Relaxed structures: P42/mnm CoGa3(100) on Fd-3m TiW(100) [bcc (100)]

1 cell of CoGa3(100) on 2 of TiW(100), with [001] along [001]; the film is strained by +2.9% and −0.2% in the plane and −0.7% along its normal. The learned potential PET-MAD placed the film on the substrate, for up to three pairs of terminations. DFT then relaxed up to 6 Å on each side of the interface, with the rest of the substrate held and the rest of the film rigid, and the same atoms of each slab alone.

The interface (8 Co, 24 Ga, 16 Ti and 16 W atoms), relaxed in r2SCAN+rVV10:
64
Lattice="4.4839 4.4839 0 -4.4839 4.4839 0 0 0 38.4" pbc="T T F"
Ti -2.236 4.485 7.305
Ti 2.248 4.485 7.305
W -0.001 2.241 7.554
W -0.001 6.725 7.554
W -4.483 4.483 8.904
W 0 4.483 8.904
Ti -2.242 6.724 8.884
Ti 2.242 6.724 8.884
Ti -0.003 2.242 10.474
W -2.242 4.483 10.514
W 2.242 4.483 10.514
Ti -0.003 6.726 10.474
Ti 0 0 12.082
W -2.242 2.242 12.082
W 2.242 2.242 12.082
Ti 0 4.484 12.082
W 0.009 2.24 13.663
Ti -2.231 4.48 13.67
Ti 2.239 4.478 13.664
W 0.004 6.727 13.664
W -4.48 4.486 15.23
W 0 4.485 15.232
Ti -2.23 6.723 15.296
Ti 2.257 6.71 15.271
W 2.261 4.425 16.846
W -2.276 4.508 16.838
Ti 0.053 2.189 16.851
Ti 0.006 6.825 16.854
Ti -0.074 4.516 18.206
W 2.349 6.606 18.205
W -2.238 6.678 18.438
Ti -0.145 0.443 19.132
Ga 0.199 6.788 19.548
Ga -2.129 4.091 19.751
Co -0.042 2.768 19.883
Ga 1.772 4.538 19.929
Ga -2.972 5.902 21.131
Co -0.555 5.235 21.161
Ga -0.795 8.015 21.456
Ga -1.254 1.71 21.696
Ga 0.826 3.625 22.188
Ga -1.757 4.277 22.997
Ga 0.556 6.255 23
Co -1.9 6.69 23.096
Co -1.92 2.216 24.088
Ga 2.894 4.296 24.095
Ga 0.536 1.883 24.205
Ga -3.455 3.735 25.139
Ga -1.211 5.976 25.139
Co -0.507 0.791 26.051
Ga -0.839 3.284 26.063
Ga 1.48 5.58 26.051
Co -0.522 5.289 27.259
Ga -2.987 5.575 27.27
Ga -0.809 7.753 27.271
Ga -1.255 1.532 28.12
Ga 0.997 3.764 28.219
Co -1.95 6.714 29.079
Ga -1.575 4.312 29.322
Ga 0.454 6.336 29.314
Co -1.847 2.128 30.186
Ga 0.526 1.826 30.321
Ga 2.928 4.235 30.327
Ga -3.374 3.642 31.166

The strained slab of P42/mnm CoGa3(100) alone (8 Co and 24 Ga atoms), relaxed in r2SCAN+rVV10:
32
Lattice="4.4839 4.4839 0 -4.4839 4.4839 0 0 0 25.6" pbc="T T F"
Ga -1.66 6.399 6.757
Ga -0.713 3.198 7.713
Ga 1.545 5.455 7.715
Co -0.658 0.917 7.852
Co -0.48 5.222 8.825
Ga -3.002 5.395 8.854
Ga -0.655 7.744 8.854
Ga 1.093 3.645 9.828
Ga -1.194 1.456 9.94
Ga -1.566 4.17 10.759
Ga 0.572 6.307 10.758
Co -1.869 6.609 10.767
Ga 0.603 1.883 11.997
Co -1.911 2.168 11.994
Ga 2.87 4.139 11.988
Ga -3.439 3.694 12.916
Ga -1.195 5.935 12.917
Co -0.49 0.751 13.828
Ga -0.823 3.244 13.841
Ga 1.496 5.539 13.828
Co -0.506 5.248 15.037
Ga -2.971 5.535 15.047
Ga -0.793 7.712 15.049
Ga -1.239 1.492 15.897
Ga 1.013 3.724 15.996
Co -1.934 6.674 16.857
Ga -1.559 4.271 17.1
Ga 0.47 6.295 17.091
Co -1.831 2.087 17.963
Ga 0.542 1.785 18.098
Ga 2.944 4.194 18.105
Ga -3.357 3.601 18.943

The interface (8 Co, 24 Ga, 16 Ti and 16 W atoms), relaxed in r2SCAN+rVV10:
64
Lattice="4.4839 4.4839 0 -4.4839 4.4839 0 0 0 38.4" pbc="T T F"
Ti -2.236 4.485 7.453
Ti 2.248 4.485 7.453
W -0.001 2.241 7.702
W -0.001 6.725 7.702
Ti -2.242 6.724 9.033
Ti 2.242 6.724 9.033
W -4.483 4.483 9.052
W 0 4.483 9.052
Ti -0.003 2.242 10.623
Ti -0.003 6.726 10.623
W -2.242 4.483 10.662
W 2.242 4.483 10.662
Ti 0 0 12.23
W -2.242 2.242 12.23
W 2.242 2.242 12.23
Ti 0 4.484 12.23
W 0.01 2.249 13.812
Ti -2.232 4.485 13.81
Ti 2.248 4.488 13.818
W 0.014 6.729 13.803
W -0.001 0.027 15.413
Ti -2.189 2.213 15.424
Ti 2.244 2.276 15.429
W 0.024 4.491 15.402
W -2.243 4.473 16.93
Ti 0.073 6.784 16.917
Ti 0.02 2.259 17.044
W 2.286 4.513 17.007
W -2.175 6.696 18.335
W -2.168 2.272 18.525
Ti -0.202 4.814 18.569
Ti -4.331 4.414 18.794
Ga 0.119 2.514 19.907
Ga 2.083 4.439 19.898
Ga -1.97 4.071 20.496
Ga 0.597 6.571 20.515
Co -1.762 6.435 20.737
Co -1.624 1.813 21.714
Ga 0.87 1.459 22.045
Ga 3.268 3.829 22.005
Ga -0.88 5.574 22.725
Ga -3.13 3.335 22.868
Ga -0.606 2.871 23.716
Ga 1.817 5.266 23.71
Co -0.219 0.417 23.822
Co -0.198 4.884 24.87
Ga -2.666 5.181 24.954
Ga -0.482 7.354 24.963
Ga -0.921 1.123 25.883
Ga 1.321 3.362 25.882
Ga -1.313 3.807 26.799
Ga 0.877 5.974 26.811
Co -1.628 6.316 26.797
Ga 0.836 1.558 28.025
Co -1.596 1.799 27.997
Ga 3.13 3.847 28.024
Ga -0.88 5.56 28.843
Ga -3.1 3.301 28.946
Co -0.191 0.392 29.834
Ga -0.444 2.786 30.241
Ga 1.897 5.127 30.246
Co -0.379 5.063 30.91
Ga -2.688 5.157 31.024
Ga -0.471 7.37 31.02

The strained slab of P42/mnm CoGa3(100) alone (8 Co and 24 Ga atoms), relaxed in r2SCAN+rVV10:
32
Lattice="4.4839 4.4839 0 -4.4839 4.4839 0 0 0 25.6" pbc="T T F"
Ga -1.108 1.21 6.943
Ga 1.964 3.463 7.043
Ga -1.428 4.009 8.171
Ga 0.788 5.897 8.15
Co -1.519 6.303 8.34
Ga 0.791 1.622 9.136
Co -1.62 1.942 9.318
Ga 3.263 3.923 9.347
Ga -3.143 3.461 10.333
Ga -0.929 5.735 10.42
Co -0.204 0.517 11.242
Ga -0.471 2.952 11.212
Ga 1.846 5.334 11.246
Co -0.15 4.947 12.446
Ga -2.664 5.232 12.482
Ga -0.413 7.471 12.502
Ga -0.857 1.177 13.392
Ga 1.386 3.417 13.392
Ga -1.248 3.862 14.309
Ga 0.942 6.028 14.32
Co -1.563 6.371 14.306
Ga 0.901 1.612 15.535
Co -1.531 1.853 15.507
Ga 3.194 3.902 15.533
Ga -0.815 5.614 16.353
Ga -3.036 3.355 16.455
Co -0.126 0.446 17.344
Ga -0.379 2.841 17.75
Ga 1.962 5.181 17.756
Co -0.314 5.117 18.42
Ga -2.623 5.211 18.533
Ga -0.406 7.424 18.529

The interface (8 Co, 24 Ga, 16 Ti and 16 W atoms), relaxed in r2SCAN+rVV10:
64
Lattice="4.4839 4.4839 0 -4.4839 4.4839 0 0 0 38.4" pbc="T T F"
Ti -2.236 4.485 7.136
Ti 2.248 4.485 7.136
W -0.001 2.241 7.384
W -0.001 6.725 7.384
W -4.483 4.483 8.735
W 0 4.483 8.735
Ti -2.242 6.724 8.715
Ti 2.242 6.724 8.715
Ti -0.003 2.242 10.305
W -2.242 4.483 10.344
W 2.242 4.483 10.344
Ti -0.003 6.726 10.305
Ti 0 0 11.913
W -2.242 2.242 11.913
W 2.242 2.242 11.913
Ti 0 4.484 11.913
W 0.005 2.24 13.497
Ti -2.237 4.49 13.502
Ti 2.24 4.481 13.509
W -0.005 6.723 13.491
Ti 2.22 2.284 15.098
W 0.012 4.479 15.093
W 4.469 4.488 15.084
Ti 2.259 6.696 15.094
W -2.243 4.554 16.583
Ti -0.046 6.723 16.618
W 2.229 4.421 16.711
Ti 0.048 2.232 16.79
W -2.236 2.303 17.866
W 2.175 2.232 18.323
Ti -4.19 4.238 18.452
Ti -0.282 4.696 18.519
Ga 2.245 4.713 19.596
Ga -0.28 2.192 19.665
Co 1.604 7.174 20.032
Ga -0.627 6.978 20.548
Ga -2.534 4.953 20.625
Co 1.547 2.884 20.966
Ga 0.073 4.542 21.591
Ga -2.063 2.134 22.005
Ga 0.593 1.733 22.792
Ga 2.705 3.861 22.791
Co -1.477 5.922 22.751
Ga -1.637 3.906 24.033
Co 3.106 5.838 24.021
Ga 0.563 6.115 24.002
Ga -2.081 6.534 24.931
Ga 0.162 8.774 24.931
Ga 1.971 4.769 25.849
Ga -0.301 2.429 25.861
Co 1.704 7.239 25.875
Co 1.715 2.745 27.053
Ga -2.463 4.763 27.078
Ga -0.31 6.929 27.084
Ga 2.418 6.52 27.94
Ga 0.18 4.269 28.024
Co -1.352 5.805 28.92
Ga 0.682 1.684 29.038
Ga 2.762 3.764 29.055
Co 3.047 5.889 29.988
Ga -1.731 3.747 30.169
Ga 0.701 6.17 30.169
Ga -4.423 4.422 31.069
Ga -2.022 6.428 31.305

The strained slab of P42/mnm CoGa3(100) alone (8 Co and 24 Ga atoms), relaxed in r2SCAN+rVV10:
32
Lattice="4.4839 4.4839 0 -4.4839 4.4839 0 0 0 25.6" pbc="T T F"
Ga -0.394 2.571 7.052
Ga 1.869 4.835 7.056
Co 1.781 7.143 7.139
Ga -2.591 4.929 7.834
Ga -0.489 7.03 7.834
Co 1.601 2.84 8.199
Ga 0.041 4.394 9.157
Ga 2.223 6.708 9.258
Ga 0.58 1.691 10.033
Ga 2.746 3.858 10.035
Co -1.479 5.915 10.03
Co 3.06 5.862 11.246
Ga -1.712 3.912 11.296
Ga 0.527 6.17 11.28
Ga -2.131 6.568 12.184
Ga 0.112 8.807 12.183
Ga -0.351 2.463 13.113
Ga 1.921 4.803 13.102
Co 1.653 7.273 13.127
Co 1.664 2.779 14.306
Ga -2.513 4.797 14.331
Ga -0.36 6.963 14.337
Ga 2.368 6.554 15.192
Ga 0.13 4.303 15.276
Co -1.402 5.839 16.172
Ga 0.632 1.717 16.29
Ga 2.712 3.798 16.307
Co 2.997 5.923 17.241
Ga -1.781 3.781 17.421
Ga 0.651 6.204 17.422
Ga 0.011 8.94 18.322
Ga -2.072 6.462 18.557
